Relaxed structures: P-3m1 SrMg2As2(0001) on P-4m2 AlInP2(100) [zincblende (110)]

8 cells of SrMg2As2(0001) on 6 of AlInP2(100), with [1-100] along [010]; the film is strained by +4.9% and −3.1% in the plane and −0.2% along its normal. The learned potential PET-MAD placed the film on the substrate, for up to three pairs of terminations. DFT then relaxed up to 6 Å on each side of the interface, with the rest of the substrate held and the rest of the film rigid, and the same atoms of each slab alone.

The interface (30 Al, 48 As, 30 In, 48 Mg, 60 P and 24 Sr atoms), relaxed in r2SCAN+rVV10:
240
Lattice="7.9992 0 0 0 17.0639 0 0 0 53.76" pbc="T T F"
P 3.997 1.447 6.634
P 7.996 1.447 6.634
P 3.997 7.135 6.634
P 7.996 7.135 6.634
P 3.997 12.823 6.634
P 7.996 12.823 6.634
Al 1.998 2.474 7.308
Al 5.997 2.474 7.308
Al 1.998 8.162 7.308
Al 5.997 8.162 7.308
Al 1.998 13.85 7.308
Al 5.997 13.85 7.308
In 0.002 0.021 8.759
In 4.001 0.021 8.759
In 0.002 5.709 8.759
In 4.001 5.709 8.759
In 0.002 11.397 8.759
In 4.001 11.397 8.759
P 2 4.163 8.926
P 6 4.163 8.926
P 2 9.851 8.926
P 6 9.851 8.926
P 2 15.539 8.926
P 6 15.539 8.926
P 0.001 1.526 10.845
P 4.001 1.526 10.845
P 0.001 7.214 10.845
P 4.001 7.214 10.845
P 0.001 12.902 10.845
P 4.001 12.902 10.845
Al 2.001 2.829 10.903
Al 6.001 2.829 10.903
Al 2.001 8.517 10.903
Al 6.001 8.517 10.903
Al 2.001 14.204 10.903
Al 6.001 14.204 10.903
In 0 0 12.875
In 4 0 12.875
P 2 4.138 12.875
P 5.999 4.138 12.875
In 0 5.688 12.875
In 4 5.688 12.875
P 2 9.826 12.875
P 5.999 9.826 12.875
In 0 11.376 12.875
In 4 11.376 12.875
P 2 15.514 12.875
P 5.999 15.514 12.875
P 0 1.55 14.874
P 4 1.55 14.874
Al 2 2.844 14.874
Al 5.999 2.844 14.874
P 0 7.238 14.874
P 4 7.238 14.874
Al 2 8.532 14.874
Al 5.999 8.532 14.874
P 0 12.925 14.874
P 4 12.925 14.874
Al 2 14.22 14.874
Al 5.999 14.22 14.874
In 0 0 16.874
In 4 0 16.874
P 2 4.138 16.874
P 5.999 4.138 16.874
In 0 5.688 16.874
In 4 5.688 16.874
P 2 9.826 16.874
P 5.999 9.826 16.874
In 0 11.376 16.874
In 4 11.376 16.874
P 2 15.514 16.874
P 5.999 15.514 16.874
P 0 1.55 18.874
P 4 1.55 18.874
Al 2 2.844 18.874
Al 5.999 2.844 18.874
P 0 7.238 18.874
P 4 7.238 18.874
Al 2 8.532 18.874
Al 5.999 8.532 18.874
P 0 12.925 18.874
P 4 12.925 18.874
Al 2 14.22 18.874
Al 5.999 14.22 18.874
P 1.99 4.144 20.834
In 4 5.653 20.813
P 2.002 9.859 20.83
P 5.999 9.878 20.823
In 4.008 0.015 20.932
In 7.982 0.001 20.889
P 6.009 4.145 20.854
In 0 5.713 20.917
In 0.009 11.418 20.929
In 3.993 11.432 20.939
P 1.991 15.533 20.864
P 6 15.505 20.855
Al 2.003 2.808 22.787
P 4.012 7.265 22.78
Al 2.006 8.552 22.792
Al 5.997 8.567 22.779
P 7.974 1.599 22.876
Al 5.979 2.888 22.861
P 7.985 7.264 22.944
P 3.98 13.031 22.94
Al 6.062 14.229 22.859
Al 1.942 14.291 22.892
P 4.009 1.534 22.997
P 0.026 12.872 23.03
In 3.986 5.427 24.422
P 1.942 4.123 24.697
P 5.878 9.787 24.736
P 2.142 9.697 24.8
P 6.128 15.54 24.772
P 6.001 4.057 24.946
In 7.991 5.678 24.947
In 0.023 10.991 24.854
In 3.986 11.47 24.923
P 1.908 15.497 24.902
In 4.016 16.836 24.924
In 7.997 0.178 24.954
Mg 5.569 2.177 26.933
Mg 1.738 8.381 26.971
Mg 1.755 3.754 27.127
Mg 5.759 14.618 27.058
Mg 5.649 10.064 27.187
Mg 1.554 12.713 27.204
Mg 5.521 5.957 27.275
Mg 1.69 16.427 27.277
As 0.181 1.602 27.494
As 4.213 12.42 27.546
As 0.244 6.114 27.655
As 4.287 16.877 27.778
As 0.241 10.474 27.86
As 4.224 8.09 28.051
As 4.205 3.932 28.251
As 0.214 14.574 28.298
Sr 6.9 8.182 29.831
Sr 2.902 10.317 29.8
Sr 6.869 16.773 29.803
Sr 2.932 1.751 29.876
Sr 6.876 3.899 29.853
Sr 2.859 6.067 29.876
Sr 6.888 12.433 29.89
Sr 2.911 14.577 29.9
As 5.573 1.78 31.795
As 1.536 3.907 31.762
As 5.584 6.05 31.792
As 1.548 8.194 31.77
As 5.557 10.312 31.772
As 1.582 12.437 31.795
As 5.544 14.588 31.766
As 1.57 16.721 31.786
Mg 0.184 1.783 32.585
Mg 4.183 3.916 32.585
Mg 0.184 6.049 32.585
Mg 4.183 8.182 32.585
Mg 0.184 10.315 32.585
Mg 4.183 12.448 32.585
Mg 0.184 14.581 32.585
Mg 4.183 16.714 32.585
Mg 5.567 1.783 34.477
Mg 1.567 3.916 34.477
Mg 5.567 6.049 34.477
Mg 1.567 8.181 34.477
Mg 5.567 10.314 34.477
Mg 1.567 12.447 34.477
Mg 5.567 14.581 34.477
Mg 1.567 16.713 34.477
As 0.198 1.783 35.284
As 4.198 3.916 35.284
As 0.198 6.049 35.284
As 4.198 8.182 35.284
As 0.198 10.315 35.284
As 4.198 12.448 35.284
As 0.198 14.581 35.284
As 4.198 16.714 35.284
Sr 2.876 1.783 37.22
Sr 6.875 3.916 37.22
Sr 2.876 6.049 37.22
Sr 6.875 8.182 37.22
Sr 2.876 10.315 37.22
Sr 6.875 12.448 37.22
Sr 2.876 14.581 37.22
Sr 6.875 16.714 37.22
As 5.553 1.784 39.154
As 1.553 3.917 39.154
As 5.553 6.05 39.154
As 1.553 8.183 39.154
As 5.553 10.316 39.154
As 1.553 12.449 39.154
As 5.553 14.582 39.154
As 1.553 16.715 39.154
Mg 0.184 1.783 39.959
Mg 4.183 3.916 39.959
Mg 0.184 6.049 39.959
Mg 4.183 8.182 39.959
Mg 0.184 10.315 39.959
Mg 4.183 12.448 39.959
Mg 0.184 14.581 39.959
Mg 4.183 16.714 39.959
Mg 5.567 1.783 41.851
Mg 1.567 3.916 41.851
Mg 5.567 6.049 41.851
Mg 1.567 8.181 41.851
Mg 5.567 10.314 41.851
Mg 1.567 12.447 41.851
Mg 5.567 14.581 41.851
Mg 1.567 16.713 41.851
As 0.198 1.783 42.658
As 4.198 3.916 42.658
As 0.198 6.049 42.658
As 4.198 8.182 42.658
As 0.198 10.315 42.658
As 4.198 12.448 42.658
As 0.198 14.581 42.658
As 4.198 16.714 42.658
Sr 2.867 1.784 44.572
Sr 6.866 3.917 44.572
Sr 2.867 6.05 44.572
Sr 6.866 8.183 44.572
Sr 2.867 10.316 44.572
Sr 6.866 12.449 44.572
Sr 2.867 14.582 44.572
Sr 6.866 16.715 44.572
As 5.573 1.784 46.577
As 1.573 3.917 46.577
As 5.573 6.05 46.577
As 1.573 8.183 46.577
As 5.573 10.316 46.577
As 1.573 12.448 46.577
As 5.573 14.581 46.577
As 1.573 16.715 46.577
Mg 0.196 1.784 47.155
Mg 4.196 3.917 47.155
Mg 0.196 6.05 47.155
Mg 4.196 8.182 47.155
Mg 0.196 10.316 47.155
Mg 4.196 12.448 47.155
Mg 0.196 14.581 47.155
Mg 4.196 16.714 47.155

The strained slab of P-3m1 SrMg2As2(0001) alone (48 As, 48 Mg and 24 Sr atoms), relaxed in r2SCAN+rVV10:
120
Lattice="7.9992 0 0 0 17.0639 0 0 0 33.6" pbc="T T F"
Mg 5.557 1.782 6.864
Mg 1.556 3.914 6.866
Mg 5.555 6.047 6.867
Mg 1.556 8.181 6.866
Mg 5.556 10.313 6.866
Mg 1.555 12.446 6.867
Mg 5.556 14.579 6.866
Mg 1.556 16.712 6.866
As 0.179 1.779 7.437
As 4.179 3.912 7.439
As 0.179 6.045 7.439
As 4.179 8.178 7.439
As 0.179 10.312 7.438
As 4.178 12.445 7.439
As 0.18 14.576 7.438
As 4.179 16.71 7.439
Sr 2.899 1.777 9.446
Sr 6.897 3.911 9.446
Sr 2.897 6.044 9.447
Sr 6.898 8.177 9.447
Sr 2.899 10.309 9.445
Sr 6.899 12.443 9.447
Sr 2.898 14.576 9.446
Sr 6.897 16.709 9.444
As 5.564 1.778 11.357
As 1.564 3.911 11.357
As 5.564 6.043 11.357
As 1.564 8.177 11.357
As 5.564 10.311 11.358
As 1.564 12.443 11.357
As 5.564 14.576 11.357
As 1.564 16.709 11.357
Mg 0.19 1.779 12.166
Mg 4.189 3.912 12.166
Mg 0.19 6.045 12.166
Mg 4.189 8.178 12.166
Mg 0.19 10.311 12.166
Mg 4.189 12.444 12.166
Mg 0.19 14.577 12.166
Mg 4.189 16.71 12.166
Mg 5.573 1.779 14.058
Mg 1.573 3.912 14.058
Mg 5.573 6.045 14.058
Mg 1.573 8.178 14.058
Mg 5.573 10.31 14.058
Mg 1.573 12.443 14.058
Mg 5.573 14.576 14.058
Mg 1.573 16.709 14.058
As 0.204 1.779 14.865
As 4.204 3.912 14.865
As 0.204 6.045 14.865
As 4.204 8.178 14.865
As 0.204 10.311 14.865
As 4.204 12.444 14.865
As 0.204 14.577 14.865
As 4.204 16.71 14.865
Sr 2.881 1.779 16.801
Sr 6.881 3.912 16.801
Sr 2.881 6.045 16.801
Sr 6.881 8.178 16.801
Sr 2.881 10.311 16.801
Sr 6.881 12.444 16.801
Sr 2.881 14.577 16.801
Sr 6.881 16.71 16.801
As 5.559 1.78 18.735
As 1.559 3.913 18.735
As 5.559 6.046 18.735
As 1.559 8.179 18.735
As 5.559 10.312 18.735
As 1.559 12.445 18.735
As 5.559 14.578 18.735
As 1.559 16.711 18.735
Mg 0.19 1.779 19.54
Mg 4.189 3.912 19.54
Mg 0.19 6.045 19.54
Mg 4.189 8.178 19.54
Mg 0.19 10.311 19.54
Mg 4.189 12.444 19.54
Mg 0.19 14.577 19.54
Mg 4.189 16.71 19.54
Mg 5.573 1.779 21.432
Mg 1.573 3.912 21.432
Mg 5.573 6.045 21.432
Mg 1.573 8.178 21.432
Mg 5.573 10.31 21.432
Mg 1.573 12.443 21.432
Mg 5.573 14.576 21.432
Mg 1.573 16.709 21.432
As 0.204 1.779 22.239
As 4.204 3.912 22.239
As 0.204 6.045 22.239
As 4.204 8.178 22.239
As 0.204 10.311 22.239
As 4.204 12.444 22.239
As 0.204 14.577 22.239
As 4.204 16.71 22.239
Sr 2.873 1.78 24.153
Sr 6.872 3.913 24.153
Sr 2.873 6.046 24.153
Sr 6.872 8.179 24.153
Sr 2.873 10.312 24.153
Sr 6.872 12.445 24.153
Sr 2.873 14.578 24.153
Sr 6.872 16.711 24.153
As 5.579 1.78 26.158
As 1.579 3.913 26.158
As 5.579 6.046 26.158
As 1.579 8.179 26.158
As 5.579 10.312 26.158
As 1.579 12.444 26.158
As 5.579 14.578 26.158
As 1.579 16.71 26.158
Mg 0.202 1.78 26.736
Mg 4.202 3.912 26.736
Mg 0.202 6.045 26.736
Mg 4.202 8.178 26.736
Mg 0.202 10.311 26.736
Mg 4.202 12.444 26.736
Mg 0.202 14.578 26.736
Mg 4.202 16.71 26.736

The interface (30 Al, 48 As, 30 In, 48 Mg, 60 P and 24 Sr atoms), relaxed in r2SCAN+rVV10:
240
Lattice="7.9992 0 0 0 17.0639 0 0 0 53.76" pbc="T T F"
P 1.995 3.938 6.686
P 5.995 3.938 6.686
P 1.995 9.625 6.686
P 5.995 9.625 6.686
P 1.995 15.313 6.686
P 5.995 15.313 6.686
In 3.994 5.266 7.269
In 7.994 5.266 7.269
In 3.994 10.954 7.269
In 7.994 10.954 7.269
In 3.994 16.642 7.269
In 7.994 16.642 7.269
P 0 1.528 8.824
P 3.999 1.528 8.824
Al 2.001 2.82 8.775
Al 6 2.82 8.775
P 0 7.216 8.824
P 3.999 7.216 8.824
Al 2.001 8.508 8.775
Al 6 8.508 8.775
P 0 12.904 8.824
P 3.999 12.904 8.824
Al 2.001 14.196 8.775
Al 6 14.196 8.775
P 2.001 4.105 10.817
P 6.001 4.105 10.817
P 2.001 9.793 10.817
P 6.001 9.793 10.817
P 2.001 15.481 10.817
P 6.001 15.481 10.817
In 0.002 5.67 10.865
In 4.002 5.67 10.865
In 0.002 11.358 10.865
In 4.002 11.358 10.865
In 0.002 17.046 10.865
In 4.002 17.046 10.865
P 0 1.55 12.833
P 4 1.55 12.833
Al 2 2.844 12.833
Al 5.999 2.844 12.833
P 0 7.238 12.833
P 4 7.238 12.833
Al 2 8.532 12.833
Al 5.999 8.532 12.833
P 0 12.925 12.833
P 4 12.925 12.833
Al 2 14.22 12.833
Al 5.999 14.22 12.833
In 0 0 14.832
In 4 0 14.832
P 2 4.138 14.832
P 5.999 4.138 14.832
In 0 5.688 14.832
In 4 5.688 14.832
P 2 9.826 14.832
P 5.999 9.826 14.832
In 0 11.376 14.832
In 4 11.376 14.832
P 2 15.514 14.832
P 5.999 15.514 14.832
P 0 1.55 16.832
P 4 1.55 16.832
Al 2 2.844 16.832
Al 5.999 2.844 16.832
P 0 7.238 16.832
P 4 7.238 16.832
Al 2 8.532 16.832
Al 5.999 8.532 16.832
P 0 12.925 16.832
P 4 12.925 16.832
Al 2 14.22 16.832
Al 5.999 14.22 16.832
In 0 0 18.832
In 4 0 18.832
P 2 4.138 18.832
P 5.999 4.138 18.832
In 0 5.688 18.832
In 4 5.688 18.832
P 2 9.826 18.832
P 5.999 9.826 18.832
In 0 11.376 18.832
In 4 11.376 18.832
P 2 15.514 18.832
P 5.999 15.514 18.832
P 4.006 1.532 20.846
P 7.996 1.539 20.833
Al 2.004 2.815 20.779
P 7.993 7.235 20.816
P 4 7.255 20.822
Al 1.987 8.533 20.84
P 3.999 12.901 20.837
P 7.995 12.946 20.832
Al 5.98 14.203 20.779
Al 6 2.862 20.87
Al 6.007 8.546 20.878
Al 2.014 14.229 20.876
P 2.014 4.167 22.723
P 5.988 15.566 22.737
In 0.001 5.703 22.825
In 4.007 5.712 22.821
P 1.964 9.868 22.824
In 4.039 11.27 22.791
In 7.947 11.365 22.797
In 0.035 17.022 22.813
In 3.957 0.02 22.881
P 5.988 4.159 22.891
P 6.029 9.738 22.975
P 2.001 15.46 22.959
Al 1.986 2.519 24.344
Al 6.021 13.888 24.325
P 4.029 12.852 24.744
P 7.967 1.526 24.775
P 0.132 7.164 24.834
P 3.924 7.225 24.795
Al 6.01 2.869 24.922
Al 2.018 8.646 24.864
P 3.989 1.495 24.992
Al 6.032 8.201 24.975
P 7.955 12.755 24.983
Al 2.006 14.043 24.963
Mg 7.528 10.573 26.852
Mg 7.731 5.908 26.957
Mg 3.639 16.808 26.974
Mg 3.75 12.086 27.06
Mg 7.734 1.366 27.22
Mg 3.455 3.605 27.211
Mg 3.619 7.662 27.198
As 2.123 9.921 27.206
Mg 7.451 14.269 27.188
As 6.175 3.705 27.346
As 2.191 14.46 27.476
As 6.226 8.194 27.633
As 6.178 16.438 27.889
As 2.2 5.706 28.111
As 2.207 1.555 28.229
As 6.169 12.241 28.254
Sr 0.864 7.981 29.683
Sr 4.877 1.506 29.821
Sr 4.87 5.776 29.784
Sr 4.932 10.048 29.842
Sr 0.839 12.214 29.802
Sr 4.825 14.402 29.796
Sr 0.849 16.436 29.815
Sr 0.874 3.671 29.884
As 7.52 1.536 31.738
As 7.513 5.825 31.696
As 3.536 7.939 31.701
As 7.556 10.059 31.726
As 3.504 12.198 31.694
As 7.548 14.328 31.744
As 3.563 3.678 31.753
As 3.531 16.464 31.751
Mg 2.156 1.538 32.532
Mg 6.156 3.671 32.532
Mg 2.156 5.804 32.532
Mg 6.156 7.937 32.532
Mg 2.156 10.069 32.532
Mg 6.156 12.203 32.532
Mg 2.156 14.335 32.532
Mg 6.156 16.468 32.532
Mg 7.539 1.537 34.424
Mg 3.54 3.67 34.424
Mg 7.539 5.803 34.424
Mg 3.54 7.936 34.424
Mg 7.539 10.069 34.424
Mg 3.54 12.202 34.424
Mg 7.539 14.335 34.424
Mg 3.54 16.468 34.424
As 2.171 1.537 35.231
As 6.17 3.67 35.231
As 2.171 5.803 35.231
As 6.17 7.936 35.231
As 2.171 10.069 35.231
As 6.17 12.202 35.231
As 2.171 14.335 35.231
As 6.17 16.468 35.231
Sr 4.848 1.537 37.167
Sr 0.849 3.67 37.167
Sr 4.848 5.803 37.167
Sr 0.849 7.936 37.167
Sr 4.848 10.069 37.167
Sr 0.849 12.202 37.167
Sr 4.848 14.335 37.167
Sr 0.849 16.468 37.167
As 7.525 1.539 39.101
As 3.526 3.672 39.101
As 7.525 5.805 39.101
As 3.526 7.938 39.101
As 7.525 10.071 39.101
As 3.526 12.204 39.101
As 7.525 14.337 39.101
As 3.526 16.47 39.101
Mg 2.156 1.538 39.906
Mg 6.156 3.671 39.906
Mg 2.156 5.804 39.906
Mg 6.156 7.937 39.906
Mg 2.156 10.069 39.906
Mg 6.156 12.203 39.906
Mg 2.156 14.335 39.906
Mg 6.156 16.468 39.906
Mg 7.539 1.537 41.798
Mg 3.54 3.67 41.798
Mg 7.539 5.803 41.798
Mg 3.54 7.936 41.798
Mg 7.539 10.069 41.798
Mg 3.54 12.202 41.798
Mg 7.539 14.335 41.798
Mg 3.54 16.468 41.798
As 2.171 1.537 42.606
As 6.17 3.67 42.606
As 2.171 5.803 42.606
As 6.17 7.936 42.606
As 2.171 10.069 42.606
As 6.17 12.202 42.606
As 2.171 14.335 42.606
As 6.17 16.468 42.606
Sr 4.839 1.538 44.519
Sr 0.84 3.671 44.519
Sr 4.839 5.804 44.519
Sr 0.84 7.937 44.519
Sr 4.839 10.07 44.519
Sr 0.84 12.203 44.519
Sr 4.839 14.336 44.519
Sr 0.84 16.469 44.519
As 7.545 1.538 46.524
As 3.546 3.671 46.524
As 7.545 5.804 46.524
As 3.546 7.937 46.524
As 7.545 10.07 46.524
As 3.546 12.203 46.524
As 7.545 14.336 46.524
As 3.546 16.469 46.524
Mg 2.169 1.538 47.102
Mg 6.168 3.671 47.102
Mg 2.169 5.804 47.102
Mg 6.168 7.937 47.102
Mg 2.169 10.07 47.102
Mg 6.168 12.203 47.102
Mg 2.169 14.336 47.102
Mg 6.168 16.469 47.102
